Relaxed surfaces of W5Mo7 (P2/m)

Miller indices refer to the conventional cell with roughly a = 5.5 Å, b = 4.5 Å, c = 7.8 Å, beta = 90.1°. A slab's termination, or an adsorbate's site, needn't be the most stable one. Unless it was free, the lattice is the bulk crystal's, which may come from another functional.

A (010) slab with Mo15W3 beyond the crystal's formula (22 Mo and 8 W atoms), relaxed in r2SCAN:
30
Lattice="5.4733 0 0 -0.0012 7.7337 0 0 0 23.673" pbc="T T F"
Mo 0 0 7.462
Mo 2.737 0 7.483
Mo 0.906 2.576 7.471
Mo 3.649 2.583 7.47
Mo 1.823 5.15 7.47
Mo 4.566 5.158 7.471
Mo 1.823 1.289 9.592
W 4.559 1.287 9.593
W -0.001 3.867 9.594
Mo 2.736 3.867 9.588
W 0.913 6.447 9.593
Mo 3.649 6.444 9.592
W 0 0 11.837
W 2.737 0 11.837
Mo 0.911 2.578 11.837
Mo 3.651 2.578 11.837
Mo 1.821 5.155 11.837
Mo 4.561 5.155 11.837
Mo 1.823 1.289 14.081
W 4.559 1.287 14.08
W -0.001 3.867 14.079
Mo 2.736 3.867 14.085
W 0.913 6.447 14.08
Mo 3.649 6.444 14.081
Mo 0 0 16.211
Mo 2.737 0 16.191
Mo 0.906 2.576 16.202
Mo 3.649 2.583 16.203
Mo 1.823 5.15 16.203
Mo 4.566 5.158 16.202

A (010) slab with Mo16W2 beyond the crystal's formula (23 Mo and 7 W atoms), relaxed in r2SCAN:
30
Lattice="5.4733 0 0 -0.0012 7.7337 0 0 0 23.673" pbc="T T F"
Mo 1.818 1.286 7.471
Mo 4.551 1.288 7.467
Mo -0.001 3.867 7.478
Mo 2.736 3.867 7.479
Mo 0.921 6.446 7.467
Mo 3.654 6.448 7.471
W 0 0 9.594
W 2.737 0 9.598
Mo 0.908 2.58 9.589
Mo 3.648 2.578 9.591
Mo 1.824 5.155 9.591
Mo 4.564 5.154 9.589
Mo 1.823 1.291 11.837
W 4.557 1.288 11.837
W -0.001 3.867 11.837
Mo 2.736 3.867 11.837
W 0.915 6.446 11.837
Mo 3.649 6.442 11.837
W 0 0 14.079
W 2.737 0 14.075
Mo 0.908 2.58 14.084
Mo 3.648 2.578 14.082
Mo 1.824 5.155 14.082
Mo 4.564 5.154 14.084
Mo 1.818 1.286 16.202
Mo 4.551 1.288 16.206
Mo -0.001 3.867 16.195
Mo 2.736 3.867 16.194
Mo 0.921 6.446 16.206
Mo 3.654 6.448 16.202

A (010) slab with Mo21W3 beyond the crystal's formula (42 Mo and 18 W atoms), relaxed in r2SCAN:
60
Lattice="7.7337 0 0 0.0017 10.9467 0 0 0 23.673" pbc="T T F"
Mo 5.15 0.908 7.471
Mo 2.584 1.819 7.464
Mo 0 2.737 7.481
Mo 5.151 3.655 7.464
Mo 2.585 4.566 7.471
Mo 0.008 5.483 7.451
Mo 5.174 6.385 7.462
Mo 2.58 7.296 7.46
W 0.001 8.21 7.494
Mo 5.156 9.124 7.46
Mo 2.562 10.035 7.462
Mo 7.729 10.937 7.451
W 3.867 0 9.595
W 1.287 0.913 9.592
Mo 6.445 1.824 9.59
Mo 3.867 2.737 9.588
Mo 1.29 3.65 9.59
W 6.447 4.561 9.592
W 3.868 5.473 9.595
W 1.29 6.387 9.594
Mo 6.445 7.296 9.598
Mo 3.868 8.21 9.584
Mo 1.292 9.124 9.598
W 6.446 10.033 9.594
W 0 0 11.837
Mo 5.154 0.912 11.835
Mo 2.579 1.823 11.835
W 0 2.737 11.831
Mo 5.156 3.651 11.835
Mo 2.581 4.561 11.835
W 0.001 5.473 11.837
Mo 5.155 6.386 11.838
Mo 2.58 7.296 11.838
W 0.001 8.21 11.842
Mo 5.157 9.124 11.838
Mo 2.582 10.034 11.838
W 3.867 0 14.078
W 1.289 0.914 14.079
Mo 6.444 1.823 14.075
Mo 3.867 2.737 14.089
Mo 1.291 3.65 14.075
W 6.446 4.56 14.079
W 3.868 5.473 14.078
W 1.288 6.386 14.081
Mo 6.445 7.297 14.083
Mo 3.868 8.21 14.085
Mo 1.291 9.123 14.083
W 6.448 10.034 14.081
Mo 0.007 0.009 16.222
Mo 5.173 0.911 16.211
Mo 2.579 1.822 16.213
W 0 2.737 16.179
Mo 5.155 3.651 16.213
Mo 2.561 4.562 16.211
Mo 7.728 5.464 16.222
Mo 5.151 6.381 16.202
Mo 2.585 7.292 16.209
Mo 0.001 8.21 16.192
Mo 5.151 9.128 16.209
Mo 2.586 10.039 16.202

A (010) slab with Mo6 beyond the crystal's formula (20 Mo and 10 W atoms), relaxed in r2SCAN:
30
Lattice="5.4733 0 0 -0.0012 7.7337 0 0 0 23.673" pbc="T T F"
Mo 0 0 7.449
W 2.737 0 7.496
Mo 0.916 2.573 7.468
Mo 3.65 2.577 7.459
Mo 1.822 5.157 7.459
Mo 4.556 5.161 7.468
Mo 1.823 1.29 9.597
W 4.56 1.288 9.592
W -0.001 3.867 9.593
Mo 2.736 3.867 9.585
W 0.912 6.446 9.592
Mo 3.649 6.444 9.597
W 0 0 11.837
W 2.737 0 11.837
Mo 0.909 2.58 11.837
Mo 3.652 2.58 11.837
Mo 1.82 5.153 11.837
Mo 4.563 5.153 11.837
Mo 1.823 1.29 14.077
W 4.56 1.288 14.081
W -0.001 3.867 14.08
Mo 2.736 3.867 14.088
W 0.912 6.446 14.081
Mo 3.649 6.444 14.077
Mo 0 0 16.224
W 2.737 0 16.177
Mo 0.916 2.573 16.205
Mo 3.65 2.577 16.214
Mo 1.822 5.157 16.214
Mo 4.556 5.161 16.205

A (010) slab with Mo14W4 beyond the crystal's formula (21 Mo and 9 W atoms), relaxed in r2SCAN:
30
Lattice="5.4733 0 0 -0.0012 7.7337 0 0 0 23.673" pbc="T T F"
Mo 1.808 1.29 7.469
Mo 4.551 1.295 7.457
W -0.001 3.867 7.49
Mo 2.736 3.867 7.466
Mo 0.921 6.439 7.457
Mo 3.664 6.444 7.469
W 0 0 9.592
W 2.737 0 9.596
Mo 0.908 2.58 9.594
Mo 3.647 2.577 9.59
Mo 1.825 5.156 9.59
Mo 4.564 5.154 9.594
Mo 1.825 1.29 11.837
W 4.556 1.286 11.837
W -0.001 3.867 11.837
Mo 2.736 3.867 11.837
W 0.916 6.448 11.837
Mo 3.648 6.444 11.837
W 0 0 14.081
W 2.737 0 14.077
Mo 0.908 2.58 14.079
Mo 3.647 2.577 14.083
Mo 1.825 5.156 14.083
Mo 4.564 5.154 14.079
Mo 1.808 1.29 16.204
Mo 4.551 1.295 16.216
W -0.001 3.867 16.183
Mo 2.736 3.867 16.207
Mo 0.921 6.439 16.216
Mo 3.664 6.444 16.204

A (010) slab with Mo10W2 beyond the crystal's formula (38 Mo and 22 W atoms), relaxed in r2SCAN:
60
Lattice="7.7337 0 0 0.0017 10.9467 0 0 0 23.673" pbc="T T F"
Mo 0 0 7.444
Mo 5.17 3.661 7.449
Mo 2.566 7.286 7.449
Mo 5.164 0.917 7.462
Mo 2.585 1.817 7.457
W 0.008 2.742 7.486
Mo 2.567 4.558 7.455
W 0.001 5.473 7.459
Mo 5.168 6.389 7.455
W 7.728 8.204 7.486
Mo 5.151 9.129 7.457
Mo 2.571 10.03 7.462
W 3.867 0 9.593
W 1.289 0.912 9.591
Mo 6.445 1.824 9.595
Mo 3.867 2.736 9.584
Mo 1.293 3.648 9.596
W 6.445 4.56 9.598
W 3.868 5.473 9.59
W 1.291 6.387 9.598
Mo 6.443 7.298 9.596
Mo 3.869 8.211 9.584
Mo 1.29 9.123 9.595
W 6.447 10.034 9.591
W 0 0 11.837
Mo 5.152 0.912 11.837
Mo 2.581 1.823 11.837
W 0.001 2.736 11.837
Mo 5.153 3.65 11.837
Mo 2.584 4.561 11.837
W 0.001 5.473 11.837
Mo 5.151 6.385 11.837
Mo 2.582 7.297 11.837
W 0.001 8.21 11.837
Mo 5.155 9.124 11.837
Mo 2.583 10.035 11.837
W 3.867 0 14.08
W 1.289 0.912 14.082
Mo 6.445 1.824 14.078
Mo 3.867 2.736 14.089
Mo 1.293 3.648 14.077
W 6.445 4.56 14.075
W 3.868 5.473 14.083
W 1.291 6.387 14.075
Mo 6.443 7.298 14.077
Mo 3.869 8.211 14.089
Mo 1.29 9.123 14.078
W 6.447 10.034 14.082
Mo 0 0 16.229
Mo 5.164 0.917 16.211
Mo 2.585 1.817 16.216
W 0.008 2.742 16.187
Mo 5.17 3.661 16.224
Mo 2.567 4.558 16.218
W 0.001 5.473 16.214
Mo 5.168 6.389 16.218
Mo 2.566 7.286 16.224
W 7.728 8.204 16.187
Mo 5.151 9.129 16.216
Mo 2.571 10.03 16.211

A (010) slab with Mo12 beyond the crystal's formula (40 Mo and 20 W atoms), relaxed in r2SCAN:
60
Lattice="7.7337 0 0 0.0017 10.9467 0 0 0 23.673" pbc="T T F"
Mo 3.867 0 7.454
W 1.279 0.917 7.474
Mo 6.453 1.811 7.454
Mo 3.854 2.739 7.464
Mo 1.293 3.65 7.456
Mo 6.434 4.554 7.458
W 3.868 5.473 7.484
Mo 1.302 6.393 7.458
Mo 6.442 7.297 7.456
Mo 3.882 8.208 7.464
Mo 1.282 9.136 7.454
W 6.457 10.03 7.474
W 0 0 9.606
Mo 5.151 0.91 9.585
Mo 2.582 1.826 9.594
W 7.732 2.737 9.595
Mo 5.16 3.649 9.589
Mo 2.58 4.563 9.595
W 0.001 5.473 9.588
Mo 5.156 6.384 9.595
Mo 2.576 7.298 9.589
W 0.003 8.21 9.595
Mo 5.153 9.12 9.594
Mo 2.584 10.037 9.585
W 3.867 0 11.837
W 1.29 0.918 11.837
Mo 6.44 1.825 11.837
Mo 3.87 2.736 11.837
Mo 1.291 3.649 11.837
W 6.448 4.556 11.837
W 3.868 5.473 11.837
W 1.287 6.39 11.837
Mo 6.445 7.298 11.837
Mo 3.866 8.21 11.837
Mo 1.295 9.122 11.837
W 6.445 10.029 11.837
W 0 0 14.067
Mo 5.151 0.91 14.088
Mo 2.582 1.826 14.079
W 7.732 2.737 14.078
Mo 5.16 3.649 14.084
Mo 2.58 4.563 14.078
W 0.001 5.473 14.085
Mo 5.156 6.384 14.078
Mo 2.576 7.298 14.084
W 0.003 8.21 14.078
Mo 5.153 9.12 14.079
Mo 2.584 10.037 14.088
Mo 3.867 0 16.219
W 1.279 0.917 16.199
Mo 6.453 1.811 16.219
Mo 3.854 2.739 16.209
Mo 1.293 3.65 16.217
Mo 6.434 4.554 16.215
W 3.868 5.473 16.189
Mo 1.302 6.393 16.215
Mo 6.442 7.297 16.217
Mo 3.882 8.208 16.209
Mo 1.282 9.136 16.219
W 6.457 10.03 16.199

A (010) slab with Mo4W2 beyond the crystal's formula (18 Mo and 12 W atoms), relaxed in r2SCAN:
30
Lattice="5.4733 0 0 -0.0012 7.7337 0 0 0 23.673" pbc="T T F"
W 0 0 7.462
W 2.737 0 7.483
Mo 0.919 2.567 7.456
Mo 3.66 2.572 7.455
Mo 1.812 5.162 7.455
Mo 4.553 5.167 7.456
Mo 1.825 1.291 9.595
W 4.56 1.289 9.596
W -0.001 3.867 9.59
Mo 2.736 3.867 9.584
W 0.912 6.445 9.596
Mo 3.647 6.442 9.595
W 0 0 11.837
W 2.737 0 11.837
Mo 0.911 2.583 11.837
Mo 3.65 2.583 11.837
Mo 1.822 5.151 11.837
Mo 4.562 5.151 11.837
Mo 1.825 1.291 14.078
W 4.56 1.289 14.077
W -0.001 3.867 14.083
Mo 2.736 3.867 14.089
W 0.912 6.445 14.077
Mo 3.647 6.442 14.078
W 0 0 16.211
W 2.737 0 16.19
Mo 0.919 2.567 16.217
Mo 3.66 2.572 16.218
Mo 1.812 5.162 16.218
Mo 4.553 5.167 16.217

A (010) slab with Mo5W beyond the crystal's formula (19 Mo and 11 W atoms), relaxed in r2SCAN:
30
Lattice="5.4733 0 0 -0.0012 7.7337 0 0 0 23.673" pbc="T T F"
Mo 1.821 1.283 7.449
Mo 3.651 6.451 7.449
W 4.562 1.284 7.478
Mo -0.001 3.867 7.452
Mo 2.736 3.867 7.471
W 0.91 6.449 7.478
W 0 0 9.603
W 2.737 0 9.594
Mo 0.91 2.582 9.586
Mo 3.649 2.579 9.593
Mo 1.823 5.154 9.593
Mo 4.563 5.152 9.586
Mo 1.824 1.294 11.837
W 4.555 1.29 11.837
W -0.001 3.867 11.837
Mo 2.736 3.867 11.837
W 0.917 6.443 11.837
Mo 3.648 6.44 11.837
W 0 0 14.07
W 2.737 0 14.079
Mo 0.91 2.582 14.087
Mo 3.649 2.579 14.08
Mo 1.823 5.154 14.08
Mo 4.563 5.152 14.087
Mo 1.821 1.283 16.224
W 4.562 1.284 16.195
Mo -0.001 3.867 16.221
Mo 2.736 3.867 16.202
W 0.91 6.449 16.195
Mo 3.651 6.451 16.224

A (010) slab with Mo2W4 beyond the crystal's formula (16 Mo and 14 W atoms), relaxed in r2SCAN:
30
Lattice="5.4733 0 0 -0.0012 7.7337 0 0 0 23.673" pbc="T T F"
Mo 3.661 2.573 7.442
Mo 1.815 5.154 7.443
W 2.728 0.004 7.479
W 5.47 0.001 7.451
W 0.924 2.567 7.468
Mo 4.563 5.163 7.451
Mo 1.825 1.291 9.598
W 4.56 1.288 9.594
W -0.001 3.868 9.595
Mo 2.737 3.869 9.583
W 0.912 6.446 9.593
Mo 3.647 6.443 9.593
W 0 0 11.837
W 2.737 0 11.837
Mo 0.912 2.581 11.84
Mo 3.65 2.582 11.838
Mo 1.822 5.152 11.835
Mo 4.561 5.153 11.833
Mo 1.825 1.291 14.08
W 4.56 1.288 14.08
W 0 3.866 14.078
Mo 2.736 3.865 14.09
W 0.912 6.445 14.079
Mo 3.647 6.443 14.075
Mo 0.91 2.571 16.222
Mo 3.657 2.58 16.23
Mo 1.811 5.16 16.231
W 4.548 5.166 16.205
W 0.002 7.732 16.222
W 2.744 7.73 16.195

A (010) slab with Mo3W3 beyond the crystal's formula (17 Mo and 13 W atoms), relaxed in r2SCAN:
30
Lattice="5.4733 0 0 -0.0012 7.7337 0 0 0 23.673" pbc="T T F"
Mo 1.813 1.285 7.444
Mo 3.659 6.449 7.444
W 4.558 1.288 7.467
W -0.001 3.867 7.469
Mo 2.736 3.867 7.458
W 0.914 6.445 7.467
W 0 0 9.599
W 2.737 0 9.593
Mo 0.909 2.582 9.59
Mo 3.647 2.578 9.592
Mo 1.825 5.156 9.592
Mo 4.563 5.152 9.59
Mo 1.825 1.292 11.837
W 4.554 1.288 11.837
W -0.001 3.867 11.837
Mo 2.736 3.867 11.837
W 0.918 6.446 11.837
Mo 3.647 6.442 11.837
W 0 0 14.074
W 2.737 0 14.08
Mo 0.909 2.582 14.083
Mo 3.647 2.578 14.081
Mo 1.825 5.156 14.081
Mo 4.563 5.152 14.083
Mo 1.813 1.285 16.229
W 4.558 1.288 16.206
W -0.001 3.867 16.204
Mo 2.736 3.867 16.215
W 0.914 6.445 16.206
Mo 3.659 6.449 16.229

A (010) slab with W6 beyond the crystal's formula (14 Mo and 16 W atoms), relaxed in r2SCAN:
30
Lattice="5.4733 0 0 -0.0012 7.7337 0 0 0 23.673" pbc="T T F"
W 0 0 7.441
Mo 3.658 2.579 7.431
Mo 1.815 5.155 7.431
W 2.737 0 7.474
W 0.913 2.573 7.465
W 4.559 5.161 7.465
Mo 1.825 1.291 9.596
W 4.56 1.287 9.592
W -0.001 3.867 9.599
Mo 2.736 3.867 9.582
W 0.912 6.447 9.592
Mo 3.647 6.442 9.596
W 0 0 11.837
W 2.737 0 11.837
Mo 0.913 2.58 11.837
Mo 3.649 2.581 11.837
Mo 1.823 5.153 11.837
Mo 4.559 5.154 11.837
Mo 1.825 1.291 14.077
W 4.56 1.287 14.081
W -0.001 3.867 14.074
Mo 2.736 3.867 14.091
W 0.912 6.447 14.081
Mo 3.647 6.442 14.077
W 0 0 16.233
W 2.737 0 16.199
W 0.913 2.573 16.208
Mo 3.658 2.579 16.242
Mo 1.815 5.155 16.242
W 4.559 5.161 16.208

A (010) slab with MoW5 beyond the crystal's formula (15 Mo and 15 W atoms), relaxed in r2SCAN:
30
Lattice="5.4733 0 0 -0.0012 7.7337 0 0 0 23.673" pbc="T T F"
Mo 1.811 1.29 7.434
Mo 3.661 6.444 7.434
W 4.547 1.295 7.464
W -0.001 3.867 7.459
W 2.736 3.867 7.471
W 0.925 6.439 7.464
W 0 0 9.597
W 2.737 0 9.591
Mo 0.908 2.581 9.589
Mo 3.646 2.577 9.596
Mo 1.826 5.156 9.596
Mo 4.564 5.153 9.589
Mo 1.824 1.29 11.837
W 4.556 1.286 11.837
W -0.001 3.867 11.837
Mo 2.736 3.867 11.837
W 0.916 6.448 11.837
Mo 3.648 6.444 11.837
W 0 0 14.076
W 2.737 0 14.082
Mo 0.908 2.581 14.084
Mo 3.646 2.577 14.077
Mo 1.826 5.156 14.077
Mo 4.564 5.153 14.084
Mo 1.811 1.29 16.239
W 4.547 1.295 16.209
W -0.001 3.867 16.214
W 2.736 3.867 16.202
W 0.925 6.439 16.209
Mo 3.661 6.444 16.239

A (010) slab with Mo5W13 beyond the crystal's formula (12 Mo and 18 W atoms), relaxed in r2SCAN:
30
Lattice="5.4733 0 0 -0.0012 7.7337 0 0 0 23.673" pbc="T T F"
Mo 3.65 2.58 7.427
W 1.815 5.153 7.446
W 0.009 7.729 7.437
W 0.911 2.575 7.454
W 4.56 5.158 7.454
W 2.741 7.729 7.463
Mo 1.825 1.29 9.594
W 4.56 1.286 9.59
Mo 2.736 3.866 9.587
W 5.472 3.865 9.597
W 0.913 6.446 9.595
Mo 3.649 6.444 9.595
W 0 0 11.837
W 2.737 0 11.837
Mo 0.912 2.58 11.836
Mo 3.65 2.579 11.834
Mo 1.822 5.155 11.839
Mo 4.56 5.154 11.837
Mo 1.823 1.29 14.078
W 4.559 1.288 14.078
W 0 3.869 14.076
Mo 2.736 3.867 14.086
W 0.912 6.447 14.084
Mo 3.647 6.443 14.079
W 2.732 0.004 16.21
W 5.463 0.005 16.236
W 0.912 2.576 16.219
W 3.657 2.581 16.227
Mo 1.823 5.154 16.247
W 4.561 5.158 16.219
